Relaxed structures from a DFT study of the reaction Ge-O + H2 → Ge-H + H-O of one molecule with one Ge-O bond in amorphous GeO2

They can include metastable forms, forms that only their symmetry keeps from distorting, and reference structures, such as a clean host or a free molecule. Many lattices were held, and may come from another functional. Learned potentials proposed many of the starting structures, and made any amorphous part.

A cell of the film (36 Ge and 72 O atoms), relaxed in r2SCAN+rVV10:
108
Lattice="11.8712 0.3366 -0.1429 0.3368 11.5012 -0.1644 -0.1429 -0.1642 11.8324" pbc="T T T"
Ge 5.823 9.547 -0.163
O 8.325 4.345 -0.111
O 2.367 9.638 -0.085
O 5.698 3.455 0.114
Ge 3.193 8.12 0.176
O 10.584 2.683 0.341
O 3.24 2.188 0.503
O 7.346 9.671 0.648
Ge 8.969 5.794 0.699
O 4.817 8.447 0.751
O 7.882 1.815 1.038
Ge 12.005 11.267 1
O 1.14 3.55 1.381
O 2.444 7.153 1.413
Ge 6.553 2.863 1.49
Ge 11.29 3.775 1.546
O 7.656 6.602 1.538
O 1.068 0.58 1.561
O 10.458 11.723 1.644
Ge 2.01 2.033 1.736
O 10.322 5.226 1.709
O 4.812 5.686 1.98
O 0.334 9.47 2.127
O 9.411 8.793 2.214
Ge 7.872 9.62 2.321
Ge 8.681 0.97 2.359
O 5.458 1.875 2.428
O 7.16 4.112 2.568
Ge 6.488 5.715 2.567
Ge 3.465 6.58 2.718
O 8 11.259 2.891
Ge 10.947 9.109 3.005
O 11.506 2.952 3.09
O 2.781 1.845 3.306
O 11.477 7.465 3.324
O 6.732 9.132 3.532
O 4.163 7.955 3.556
O 8.892 2.041 3.719
O 2.215 5.766 3.682
Ge 4.416 2.281 3.761
O 4.398 4.002 4.208
O 6.529 6.41 4.174
Ge 5.732 7.983 4.335
Ge 10.367 2.714 4.367
Ge 0.983 6.758 4.464
O 10.611 10.042 4.476
O 1.704 8.327 4.85
O 9.881 4.261 5.051
O 5.049 1.494 5.211
O 11.056 1.674 5.602
O 7.094 3.555 5.57
Ge 3.824 4.466 5.811
O 3.863 6.211 5.835
O 0.265 6.042 5.906
O 5.501 8.44 6.014
O 2.165 3.989 6.051
Ge 8.608 4.11 6.249
Ge 10.428 9.796 6.208
Ge 5.929 2.501 6.374
Ge 1.731 9.074 6.422
O 2.303 10.722 6.363
O 9.33 8.448 6.533
O 8.341 5.694 6.92
O 11.979 9.414 6.942
O 9.818 11.301 6.917
O 4.761 3.648 7.048
Ge 1.066 4.947 7.014
Ge 4.367 7.461 6.952
Ge 10.184 1.422 7.122
O 9.051 2.771 7.34
O 6.645 1.426 7.548
O 2.933 8.322 7.498
Ge 9.084 7.109 7.644
O 2.095 1.625 7.751
O 0.052 3.744 7.772
Ge 2.813 11.437 7.885
O 1.941 5.878 8.222
O 5.208 6.65 8.234
O 4.453 10.925 8.298
O 11.286 1.51 8.486
O 10.569 6.685 8.494
Ge 0.732 2.339 8.611
O 7.948 7.532 8.9
Ge 7.082 1.879 9.2
O 6.504 3.546 9.318
O 1.862 11.008 9.322
Ge 6.331 7.195 9.455
O 0.738 8.324 9.552
Ge 1.546 6.756 9.683
O 3.985 1.714 9.779
O 8.7 1.869 9.914
O 10.316 4.213 9.906
Ge 4.734 0.149 9.961
O 5.862 8.769 10.038
O 6.448 0.485 10.055
Ge 10.651 5.929 10.089
O 1.305 2.789 10.211
O 3.74 4.327 10.382
Ge 1.162 9.812 10.376
Ge 5.509 4.333 10.539
O 3.077 7.071 10.486
O 0.462 5.79 10.688
O 6.173 5.957 10.703
Ge 2.983 2.765 10.753
Ge 9.364 3.125 10.915
O 11.66 10.825 11.101
O 9.558 6.642 11.287
O 4.78 10.855 11.335

A cell of the film with the gas or its products, at a minimum along the reaction's path (36 Ge, 2 H and 72 O atoms), relaxed in r2SCAN+rVV10:
110
Lattice="11.8712 0.3366 -0.1429 0.3368 11.5012 -0.1644 -0.1429 -0.1642 11.8324" pbc="T T T"
O 8.304 4.292 -0.128
Ge 5.865 9.551 -0.122
O 2.413 9.691 -0.121
O 5.622 3.512 0.121
Ge 3.199 8.174 0.238
O 3.214 2.065 0.403
O 10.486 2.6 0.451
H 3.198 5.037 0.528
H 2.502 4.879 0.744
Ge 8.947 5.76 0.652
O 7.347 9.751 0.741
O 4.84 8.467 0.787
O 7.789 1.782 0.947
Ge 11.971 11.226 0.937
O 1.09 3.45 1.243
O 10.342 11.575 1.441
Ge 6.515 2.874 1.458
O 7.661 6.593 1.5
Ge 11.275 3.75 1.554
O 10.333 5.225 1.634
O 2.449 7.38 1.589
O 0.967 0.566 1.661
Ge 1.996 1.974 1.657
O 4.83 5.797 2.039
O 0.305 9.436 2.071
Ge 8.7 0.996 2.233
O 9.385 8.774 2.268
O 5.439 1.87 2.401
Ge 7.904 9.697 2.404
O 7.125 4.114 2.545
Ge 6.514 5.741 2.574
Ge 3.505 6.691 2.808
Ge 10.958 9.065 2.988
O 8.08 11.344 2.95
O 2.767 1.856 3.236
O 11.625 3.122 3.165
O 11.485 7.415 3.299
O 9.015 2.203 3.445
Ge 4.395 2.269 3.734
O 2.266 5.779 3.701
O 4.241 8.019 3.688
O 6.801 9.22 3.657
O 4.412 3.98 4.205
O 6.637 6.443 4.176
Ge 10.408 2.752 4.336
Ge 5.838 8.007 4.41
Ge 0.984 6.726 4.454
O 10.669 9.999 4.469
O 1.685 8.309 4.819
O 9.889 4.25 5.095
O 5.017 1.457 5.181
O 10.997 1.61 5.526
O 7.141 3.442 5.526
Ge 3.866 4.447 5.815
O 3.955 6.188 5.838
O 0.289 6.032 5.92
O 2.205 3.997 6.08
O 5.623 8.393 6.11
Ge 10.462 9.744 6.195
Ge 5.939 2.433 6.339
Ge 8.605 4.049 6.267
O 2.366 10.682 6.302
Ge 1.757 9.048 6.392
O 9.396 8.361 6.495
O 12.019 9.42 6.947
O 9.822 11.244 6.895
O 4.823 3.618 7.032
Ge 1.087 4.94 7.036
O 8.305 5.619 6.962
Ge 4.412 7.439 6.973
Ge 10.193 1.364 7.083
O 9.065 2.709 7.356
O 6.66 1.357 7.511
O 2.952 8.286 7.465
Ge 9.097 7.045 7.622
O 2.161 1.584 7.677
O 0.076 3.697 7.737
Ge 2.883 11.397 7.82
O 4.507 10.842 8.25
O 1.945 5.854 8.269
O 5.17 6.647 8.315
O 11.348 1.441 8.399
Ge 0.784 2.281 8.536
O 10.571 6.578 8.474
O 7.953 7.552 8.837
Ge 7.147 1.793 9.157
O 6.593 3.464 9.313
O 1.916 10.982 9.251
Ge 6.372 7.179 9.466
O 0.784 8.295 9.556
O 4.056 1.638 9.717
Ge 1.559 6.719 9.741
Ge 4.795 0.07 9.908
O 8.754 1.788 9.907
O 6.513 0.389 9.996
O 10.377 4.122 9.989
O 1.361 2.732 10.13
Ge 10.652 5.855 10.086
O 5.949 8.744 10.097
O 3.802 4.237 10.191
Ge 1.212 9.81 10.324
Ge 5.553 4.285 10.469
O 3.056 7.008 10.617
Ge 3.04 2.698 10.669
O 0.443 5.77 10.723
O 6.237 5.898 10.671
Ge 9.355 3.046 10.947
O 11.708 10.843 11.023
O 9.507 6.597 11.214
O 4.816 10.835 11.305

A cell of the film with the gas or its products, at a minimum along the reaction's path (36 Ge, 2 H and 72 O atoms), relaxed in r2SCAN+rVV10:
110
Lattice="11.8712 0.3366 -0.1429 0.3368 11.5012 -0.1644 -0.1429 -0.1642 11.8324" pbc="T T T"
O 8.325 4.197 -0.083
Ge 5.903 9.601 -0.085
O 5.655 3.685 0.005
H 3.156 3.989 -0.031
O 2.453 9.626 -0.031
Ge 3.246 8.097 0.232
O 2.622 1.294 0.467
O 10.544 2.61 0.512
Ge 8.918 5.735 0.587
O 4.91 8.378 0.704
O 7.304 9.915 0.878
O 7.629 1.75 0.973
Ge 11.773 11.221 1.031
O 10.056 11.468 1.214
Ge 6.413 2.938 1.381
O 1.178 3.305 1.373
O 10.42 5.305 1.46
O 7.643 6.533 1.477
O 2.475 7.201 1.508
Ge 11.332 3.811 1.585
O 11.962 9.658 1.833
Ge 1.785 1.697 1.943
O 4.792 5.702 2.066
Ge 8.634 1.022 2.215
O 5.115 2.058 2.175
O 0.472 0.566 2.259
O 9.211 8.733 2.521
Ge 7.827 9.806 2.544
O 7.044 4.07 2.579
Ge 6.493 5.721 2.57
Ge 3.462 6.59 2.823
Ge 10.864 9 3.038
O 8.108 11.439 3.119
O 9.16 2.319 3.238
O 11.646 3.451 3.29
O 2.714 1.663 3.436
O 11.444 7.375 3.357
Ge 4.351 2.233 3.733
O 4.163 7.952 3.675
O 6.579 9.366 3.665
O 2.219 5.752 3.766
O 6.644 6.517 4.125
Ge 10.409 2.841 4.334
O 4.32 3.918 4.276
Ge 5.761 8.03 4.388
Ge 0.946 6.711 4.52
O 10.791 10.038 4.47
O 1.679 8.283 4.877
O 5.198 1.376 5.035
O 9.831 4.271 5.171
O 10.931 1.619 5.474
O 7.145 3.432 5.585
Ge 3.869 4.361 5.925
O 0.238 6.006 5.969
O 4.086 6.094 5.963
O 5.576 8.416 6.086
O 2.191 4.014 6.187
Ge 10.536 9.752 6.183
Ge 5.99 2.311 6.316
O 2.469 10.681 6.348
Ge 8.586 4.037 6.369
O 9.55 8.29 6.351
Ge 1.81 9.063 6.429
O 9.817 11.22 6.865
O 4.792 3.38 7.047
Ge 4.458 7.435 7.027
Ge 10.191 1.34 7.057
Ge 1.035 4.937 7.108
O 8.303 5.612 7.07
O 0.203 9.142 7.136
O 9.066 2.673 7.421
O 6.736 1.262 7.509
O 2.978 8.262 7.5
Ge 9.184 7.063 7.554
O 2.155 1.622 7.752
O 0.044 3.678 7.801
Ge 2.906 11.445 7.872
O 11.368 1.361 8.342
O 1.851 5.913 8.321
O 4.563 11.105 8.346
O 5.272 6.835 8.425
O 10.619 6.558 8.456
Ge 0.75 2.259 8.607
O 8.067 7.801 8.663
Ge 7.25 1.786 9.131
O 6.814 3.492 9.207
O 1.98 10.953 9.297
Ge 6.598 7.322 9.462
O 4.191 4.607 9.709
O 0.698 8.383 9.689
Ge 1.424 6.787 9.774
H 3.913 5.532 9.854
O 8.826 1.693 9.962
O 10.326 4.101 9.973
Ge 4.707 0.299 10.076
O 6.422 0.621 10.135
O 3.879 1.833 10.089
Ge 10.606 5.828 10.072
O 1.143 2.649 10.25
O 6.209 8.855 10.171
Ge 5.807 4.386 10.334
Ge 1.266 9.872 10.443
O 6.624 5.955 10.574
O 2.993 6.97 10.577
O 0.371 5.788 10.771
Ge 9.403 2.983 10.982
O 9.399 6.589 11.117
O 11.844 11.053 11.123
Ge 2.657 2.511 11.173
O 4.79 10.836 11.355

A cell of the film after the reaction (36 Ge, 2 H and 72 O atoms), relaxed in r2SCAN+rVV10:
110
Lattice="11.8712 0.3366 -0.1429 0.3368 11.5012 -0.1644 -0.1429 -0.1642 11.8324" pbc="T T T"
H 3.145 4.019 -0.08
O 8.324 4.234 -0.083
Ge 5.897 9.582 -0.11
O 5.628 3.722 0.013
O 2.48 9.64 -0.034
Ge 3.263 8.101 0.235
O 2.656 1.319 0.468
O 10.522 2.618 0.536
Ge 8.94 5.754 0.612
O 4.909 8.413 0.758
O 7.369 9.817 0.775
O 7.638 1.798 0.946
Ge 11.77 11.204 1.018
O 10.056 11.482 1.199
Ge 6.414 2.972 1.376
O 1.17 3.309 1.388
O 10.408 5.297 1.524
O 7.648 6.558 1.475
O 2.447 7.205 1.489
Ge 11.326 3.806 1.608
Ge 1.787 1.696 1.928
O 11.952 9.668 1.869
O 4.774 5.722 2.053
O 0.484 0.555 2.224
Ge 8.621 1.032 2.186
O 5.145 2.058 2.18
O 9.207 8.732 2.54
Ge 7.815 9.79 2.472
O 7.034 4.105 2.577
Ge 6.476 5.756 2.554
Ge 3.43 6.599 2.805
O 8.048 11.434 3.032
Ge 10.853 9.008 3.069
O 9.105 2.291 3.28
O 11.623 3.407 3.306
O 2.715 1.667 3.423
O 11.435 7.383 3.378
O 4.107 7.976 3.647
O 6.523 9.376 3.554
Ge 4.346 2.247 3.715
O 2.195 5.754 3.758
O 6.599 6.555 4.111
O 4.311 3.942 4.234
Ge 10.373 2.824 4.349
Ge 5.711 8.073 4.338
Ge 0.934 6.711 4.54
O 10.767 10.03 4.511
O 1.665 8.273 4.926
O 5.154 1.43 5.066
O 9.806 4.256 5.19
O 10.902 1.609 5.493
O 7.099 3.496 5.628
Ge 3.803 4.412 5.847
O 4.007 6.14 5.905
O 0.212 6.002 5.981
O 5.513 8.474 6.031
O 2.145 4.005 6.143
Ge 10.518 9.743 6.226
Ge 5.944 2.37 6.338
Ge 8.569 4.049 6.401
O 9.523 8.294 6.419
O 2.453 10.666 6.375
Ge 1.795 9.049 6.481
O 9.789 11.214 6.897
O 4.726 3.471 7.031
Ge 4.449 7.447 6.99
Ge 10.168 1.33 7.075
Ge 1.013 4.925 7.109
O 8.315 5.617 7.119
O 0.186 9.143 7.182
O 9.02 2.65 7.429
O 6.658 1.304 7.526
O 2.986 8.258 7.543
Ge 9.185 7.065 7.629
O 2.153 1.613 7.766
O 0.033 3.659 7.803
Ge 2.902 11.432 7.892
O 1.891 5.867 8.298
O 5.382 6.743 8.259
O 11.351 1.352 8.353
O 4.561 11.085 8.358
O 10.643 6.554 8.484
Ge 0.737 2.241 8.614
H 4.305 4.041 8.707
O 8.085 7.777 8.774
Ge 7.272 1.805 9.127
O 6.868 3.518 9.221
O 1.954 10.941 9.3
Ge 6.543 7.3 9.439
O 4.223 4.488 9.578
O 0.774 8.311 9.689
Ge 1.547 6.724 9.786
O 8.84 1.703 9.975
O 10.351 4.104 9.998
Ge 4.729 0.29 10.074
O 6.442 0.631 10.121
O 3.878 1.812 10.073
Ge 10.669 5.828 10.101
O 6.025 8.816 10.106
O 1.141 2.626 10.253
Ge 5.801 4.387 10.328
Ge 1.276 9.823 10.437
O 6.547 5.972 10.596
O 3.088 6.963 10.598
O 0.453 5.737 10.764
Ge 9.399 3.003 10.996
O 11.827 10.976 11.11
Ge 2.67 2.519 11.155
O 9.47 6.592 11.157
O 4.838 10.867 11.383

A cell of the film after the gas was taken out (36 Ge and 72 O atoms), relaxed in r2SCAN+rVV10:
108
Lattice="11.8712 0.3366 -0.1429 0.3368 11.5012 -0.1644 -0.1429 -0.1642 11.8324" pbc="T T T"
Ge 5.852 9.545 -0.151
O 8.329 4.315 -0.109
O 2.391 9.629 -0.098
O 5.658 3.475 0.15
Ge 3.216 8.113 0.181
O 3.224 2.053 0.447
O 10.548 2.649 0.444
Ge 8.976 5.78 0.67
O 7.345 9.753 0.696
O 4.842 8.438 0.754
Ge 11.996 11.226 0.947
O 7.829 1.778 0.978
O 1.17 3.507 1.287
O 2.459 7.168 1.431
O 10.358 11.572 1.422
Ge 6.545 2.852 1.494
O 7.663 6.587 1.504
Ge 11.336 3.798 1.551
O 10.37 5.257 1.646
O 0.968 0.586 1.688
Ge 2.01 1.986 1.706
O 4.822 5.691 1.989
O 0.316 9.432 2.083
Ge 8.724 0.967 2.26
O 9.378 8.757 2.262
O 5.467 1.854 2.441
Ge 7.888 9.674 2.364
O 7.159 4.103 2.568
Ge 6.504 5.714 2.553
Ge 3.482 6.586 2.731
O 8.091 11.305 2.946
Ge 10.95 9.066 2.984
O 11.641 3.133 3.158
O 2.786 1.835 3.278
O 11.489 7.423 3.3
O 9.036 2.146 3.498
O 4.179 7.961 3.571
O 6.717 9.205 3.555
O 2.236 5.745 3.678
Ge 4.414 2.261 3.764
O 6.574 6.442 4.146
O 4.418 3.98 4.212
Ge 10.435 2.752 4.338
Ge 5.757 8.003 4.331
Ge 0.988 6.721 4.451
O 10.664 10.004 4.462
O 1.704 8.293 4.831
O 9.893 4.252 5.078
O 5.025 1.47 5.225
O 11.037 1.633 5.547
O 7.136 3.46 5.545
Ge 3.855 4.453 5.816
O 3.907 6.197 5.826
O 0.278 6.013 5.902
O 5.533 8.432 6.019
O 2.199 3.978 6.062
Ge 10.458 9.753 6.19
Ge 8.618 4.058 6.261
O 2.355 10.686 6.308
Ge 5.94 2.461 6.377
Ge 1.754 9.048 6.397
O 9.385 8.38 6.505
O 8.325 5.634 6.946
Ge 4.397 7.45 6.948
O 12.012 9.416 6.94
O 9.825 11.258 6.883
O 4.812 3.649 7.048
Ge 1.08 4.923 7.015
Ge 10.2 1.375 7.087
O 9.082 2.727 7.354
O 2.95 8.298 7.481
O 6.663 1.398 7.558
Ge 9.105 7.054 7.627
O 2.146 1.59 7.7
O 0.076 3.696 7.75
Ge 2.875 11.402 7.824
O 1.951 5.851 8.227
O 5.217 6.649 8.248
O 4.516 10.895 8.242
O 11.338 1.439 8.421
O 10.585 6.599 8.473
Ge 0.772 2.283 8.563
O 7.968 7.529 8.862
Ge 7.119 1.839 9.211
O 6.532 3.5 9.346
O 1.942 10.967 9.271
Ge 6.368 7.173 9.454
O 0.767 8.296 9.543
O 4.036 1.679 9.745
Ge 1.567 6.726 9.693
Ge 4.772 0.105 9.921
O 8.738 1.834 9.929
O 6.487 0.432 10.046
O 10.381 4.147 9.976
Ge 10.671 5.877 10.086
O 5.934 8.745 10.065
O 1.333 2.722 10.167
Ge 1.22 9.793 10.332
O 3.743 4.276 10.36
Ge 5.512 4.303 10.538
O 3.094 7.042 10.503
Ge 3.005 2.699 10.723
O 0.473 5.771 10.697
O 6.193 5.922 10.687
Ge 9.38 3.078 10.961
O 11.733 10.854 11.034
O 9.537 6.615 11.229
O 4.78 10.821 11.292

A cell of the film with the gas or its products, at a minimum along the reaction's path (36 Ge, 2 H and 72 O atoms), relaxed in r2SCAN+rVV10:
110
Lattice="11.9924 -0.0531 -0.4534 -0.0619 13.0124 -0.0189 -0.4539 0.0146 11.75" pbc="T T T"
O 10.208 2.932 -0.352
Ge 7.883 6.196 -0.267
Ge 10.563 12.744 -0.326
Ge 1.133 11.482 0.127
O 6.179 6.49 0.16
O 6.076 2.435 0.356
Ge 11.769 3.297 0.386
O 4.689 12.872 0.52
O 11.744 0.788 0.597
O 11.658 5.073 0.583
O 9.15 12.633 0.693
O 8.787 5.513 1.04
O 4.533 10.096 0.992
Ge 8.407 11.061 0.952
Ge 5.223 11.588 1.582
Ge 10.423 5.739 1.651
Ge 5.517 3.147 1.841
O 4.127 4.258 1.759
O 9.607 10.117 1.808
O 6.936 11.332 1.854
O 1.268 11.745 1.861
O 10.612 7.454 1.956
O 2.524 1.191 2.098
Ge 0.938 0.419 2.287
O 6.849 4.14 2.412
O 0.036 2.814 2.522
Ge 9.577 8.639 2.739
O 7.861 8.268 2.88
O 5.12 1.898 3.042
O 4.487 12.114 3.082
Ge 3.832 0.72 3.212
O 10.502 4.878 3.192
Ge 3.689 4.786 3.377
Ge 11.213 3.296 3.531
O 3.069 6.42 3.548
O 0.373 0.477 3.942
O 5.284 8.08 3.934
O 2.605 3.55 3.986
O 9.894 2.251 4.054
Ge 6.754 4.626 4.107
Ge 6.97 7.799 4.327
O 10.263 8.994 4.305
O 5.054 4.753 4.489
O 7.511 6.133 4.584
O 3.1 0.62 4.822
Ge 3.851 7.451 4.754
O 1.501 11.136 4.776
O 7.418 3.279 4.964
Ge 1.47 12.851 5.092
O 2.607 8.605 5.189
O 0.254 3.267 5.401
Ge 9.038 2.858 5.453
Ge 1.946 3.647 5.601
Ge 11.011 8.344 5.734
O 7.397 8.783 5.721
O -0.141 6.868 5.979
Ge 1.795 9.925 6.004
O 9.925 4.241 6.109
O 2.15 5.303 6.114
O 4.471 6.72 6.24
O 0.998 0.321 6.7
O 0.252 9.511 6.73
O 8.637 1.755 6.758
O 2.666 2.691 6.861
O 9.844 8.063 7.005
Ge 1.035 6.212 7.104
Ge 8.121 8.293 7.242
O 5.876 1.462 7.32
O 2.628 10.804 7.26
O 7.032 4.12 7.496
Ge 2.012 1.315 7.732
Ge 7.298 2.387 7.736
Ge 10.579 4.441 7.732
O 7.199 6.909 7.826
Ge 3.895 7.282 7.79
O 4.574 8.901 7.816
O 2.118 7.338 7.927
O 5.326 11.629 7.866
O 0.207 5.151 8.231
Ge 5.085 0.284 8.34
Ge 4.033 10.494 8.255
O 3.347 0.388 8.362
Ge 7.728 5.382 8.495
O 7.965 9.464 8.54
O 10.608 2.935 8.616
O 9.482 5.503 8.588
O 1.052 1.843 9.079
O 4.573 6.396 9.155
O 7.843 2.305 9.404
Ge 9.541 2.228 9.806
O 9.967 0.532 9.903
O 3.658 10.767 9.943
O 5.655 0.615 9.964
O 7.221 5.107 10.141
Ge 7.46 9.078 10.174
O 5.736 8.809 10.298
Ge 4.829 7.329 10.639
Ge 1.526 1.623 10.756
H 2.164 5.525 10.816
O 3.215 2.087 10.861
O 8.251 7.685 10.925
H 2.6 4.952 11.013
O 7.753 10.552 11.046
O 1.33 12.907 11.028
O 3.275 8.007 11.074
O 10.951 11.261 11.069
Ge 4.678 1.228 11.266
Ge 3.171 9.749 11.287
O 1.448 10.006 11.454
O 0.7 2.919 11.618

A cell of the film after the reaction (36 Ge, 2 H and 72 O atoms), relaxed in r2SCAN+rVV10:
110
Lattice="11.9924 -0.0531 -0.4534 -0.0619 13.0124 -0.0189 -0.4539 0.0146 11.75" pbc="T T T"
O 10.285 3.006 -0.393
O 3.8 7.861 -0.143
O 1.162 2.854 -0.004
Ge 7.943 6.173 0.018
O 8.956 12.348 0.018
Ge 1.22 11.413 0.073
O 6.085 2.413 0.392
Ge 11.781 3.372 0.448
O 4.603 12.871 0.567
O 11.795 5.141 0.685
O 11.522 0.557 0.764
O 6.401 6.575 0.784
Ge 8.206 10.969 0.807
O 8.986 5.383 1.152
O 4.551 10.132 1.194
O 9.541 10.179 1.646
O 4.126 4.335 1.699
Ge 5.217 11.665 1.686
Ge 5.476 3.17 1.838
Ge 10.571 5.834 1.764
O 1.277 11.592 1.828
O 6.961 11.598 1.878
O 10.591 7.569 1.998
O 2.371 1.108 2.125
O 11.857 2.712 2.091
Ge 0.839 0.219 2.318
O 6.849 4.071 2.456
Ge 9.536 8.784 2.718
O 7.809 8.509 2.894
O 4.98 1.966 3.03
Ge 3.724 0.77 3.229
O 4.455 12.2 3.173
Ge 3.609 4.887 3.296
O 10.759 5.049 3.329
O 3.059 6.558 3.322
Ge 11.186 3.353 3.576
O 5.197 8.378 3.777
O 2.445 3.724 3.911
O 0.292 0.327 3.979
O 9.744 2.487 4.088
Ge 6.649 4.72 4.082
Ge 6.841 7.964 4.262
O 10.194 9.178 4.29
O 4.939 4.72 4.43
O 7.356 6.284 4.399
Ge 3.749 7.674 4.508
O 3.009 0.818 4.846
O 1.717 11.252 4.961
O 2.449 8.68 5.109
O 7.33 3.56 5.166
Ge 1.445 12.953 5.177
O 0.235 3.161 5.425
Ge 8.962 3.081 5.533
Ge 1.888 3.714 5.577
Ge 10.883 8.506 5.747
O 7.22 8.789 5.774
O 4.415 6.835 5.894
O -0.26 7.036 5.983
O 1.982 5.39 6.064
Ge 1.762 9.953 6.123
O 9.878 4.44 6.203
O 0.136 9.671 6.726
O 0.981 0.453 6.775
O 8.637 1.904 6.788
O 2.668 2.831 6.87
O 9.7 8.221 7.013
Ge 0.926 6.35 7.074
Ge 7.956 8.24 7.275
O 5.967 1.313 7.385
Ge 3.862 7.196 7.51
O 2.561 10.563 7.556
O 7.193 6.711 7.703
Ge 2.043 1.445 7.765
O 6.829 4.028 7.839
Ge 10.525 4.566 7.836
O 2.111 7.47 7.775
O 4.67 8.738 7.763
Ge 7.306 2.323 7.873
H 4.776 5.147 7.892
O 5.261 11.537 7.882
O 3.346 0.432 8.331
O 0.095 5.408 8.305
Ge 4.101 10.284 8.338
Ge 5.069 0.192 8.381
O 4.334 5.803 8.461
O 10.684 2.991 8.569
Ge 7.611 5.342 8.718
O 7.687 9.273 8.686
O 9.367 5.4 8.862
O 1.125 1.963 9.143
O 7.974 2.153 9.487
Ge 9.699 2.223 9.794
O 10.298 0.582 9.857
O 5.62 0.546 10.01
O 5.619 7.844 10.105
O 4.058 10.413 10.083
Ge 7.13 8.723 10.265
O 7.016 5.21 10.364
Ge 1.547 1.64 10.815
H 4.125 5.494 10.827
O 3.235 2.106 10.925
O 11.063 11.151 10.927
O 8.268 7.633 11.085
O 1.323 12.928 11.065
Ge 4.711 6.812 11.25
Ge 4.675 1.203 11.316
O 1.617 10.007 11.339
O 6.893 10.108 11.305
Ge 10.153 12.609 11.28
Ge 3.323 9.613 11.467

A cell of the film with the gas or its products, at a minimum along the reaction's path (36 Ge, 2 H and 72 O atoms), relaxed in r2SCAN+rVV10:
110
Lattice="11.4426 -0.0676 -0.373 -0.0677 12.4195 0.459 -0.3731 0.459 12.6983" pbc="T T T"
O 6.016 0.036 -0.041
Ge 0.918 6.239 0.215
O 10.053 7.964 0.684
Ge 9.842 11.52 0.712
O 1.043 2.738 0.837
O 3.045 10.284 0.795
Ge 11.065 1.719 0.862
O 9.632 2.738 0.997
Ge 7.451 5.879 1.329
O 6.09 6.987 1.272
Ge 7.001 0.098 1.403
O 7.166 4.197 1.592
O 11.037 10.68 1.694
O 8.666 12.244 1.786
O 0.913 6.062 1.984
Ge 8.244 2.897 2.071
O 1.578 8.718 2.132
O 7.004 1.655 2.192
Ge 9.438 7.962 2.328
O 8.62 9.486 2.514
Ge 2.729 9.988 2.507
O 8.511 6.495 2.584
O 0 0.944 2.762
O 6.301 11.221 2.853
Ge 0.932 7.423 3.094
O 4.12 9.297 3.275
O 10.81 7.784 3.39
O 2.025 11.316 3.405
Ge 0.284 11.647 3.427
O 8.996 3.214 3.622
Ge 7.444 10.145 3.637
O 6.633 8.755 4.272
O 1.963 7.445 4.512
O 11.124 10.883 4.545
O 6.941 4.893 4.617
Ge 4.936 8.497 4.578
O 4.827 6.746 4.709
O 8.219 11.083 4.883
Ge 8.225 3.787 5.075
O 0.832 5.272 5.657
Ge 6.054 5.952 5.682
Ge 9.775 11.077 5.66
O 7.458 2.392 5.815
O -0.13 2.7 5.829
O 9.87 0.218 5.982
O 9.422 4.619 6.074
Ge 1.336 6.895 6.064
O 1.304 0.382 6.209
Ge 11.139 4.216 6.183
O 4.613 9.205 6.15
O 7.173 7.088 6.414
O -0.136 7.657 6.59
Ge -0.16 1.215 6.753
O 9.794 9.858 6.911
O 5.267 5.062 6.978
O 2.129 10.031 7.085
O 2.667 7.231 7.159
Ge 6.653 2.073 7.321
O 4.889 2.189 7.316
Ge 3.39 8.827 7.335
Ge 10.54 8.41 7.535
O 7.06 0.405 7.646
Ge 1.973 11.642 7.751
O 11.145 1.595 8.084
Ge 7.59 7.34 8.097
O 0.279 4.39 8.221
O 9.327 7.329 8.184
O 3.487 12.241 8.367
Ge 3.821 1.462 8.501
O 2.4 2.469 8.533
O 7.075 3.346 8.482
Ge 5.959 4.719 8.56
O 6.897 8.87 8.589
O 4.046 8.853 8.949
O 0.766 11.536 9.021
Ge 0.785 2.917 9.052
O 6.902 6.092 9.139
O 0.203 8.743 9.245
H 2.621 6.349 9.481
O 8.645 11.099 9.522
O 4.566 4.42 9.584
Ge 7.157 12.008 9.637
Ge 5.587 9.25 9.684
O 5.793 10.96 10.02
O 4.448 1.252 10.123
H 2.205 6.479 10.086
Ge 0.694 10.182 10.119
O 7.285 0.856 10.404
O 8.897 8.531 10.732
O 0.568 3.164 10.756
O 2.261 10.027 10.884
Ge 9.291 10.234 10.897
O 10.996 10.589 10.995
Ge 5.825 1.439 11.189
O 5.676 8.422 11.222
Ge 4.592 4.195 11.335
O 5.964 3.13 11.657
O 10.434 6.2 11.825
O 3.177 3.319 11.909
Ge 9.17 7.388 12.041
Ge 1.493 3.79 12.106
O 4.846 5.715 12.107
O 1.652 5.53 12.239
O 10.394 0.966 12.3
O 0.752 8.336 12.315
O 8.575 10.958 12.324
O 7.726 6.488 12.384
Ge 4.878 7.43 12.418
Ge 2.209 9.336 12.508
O 3.306 8.014 12.833
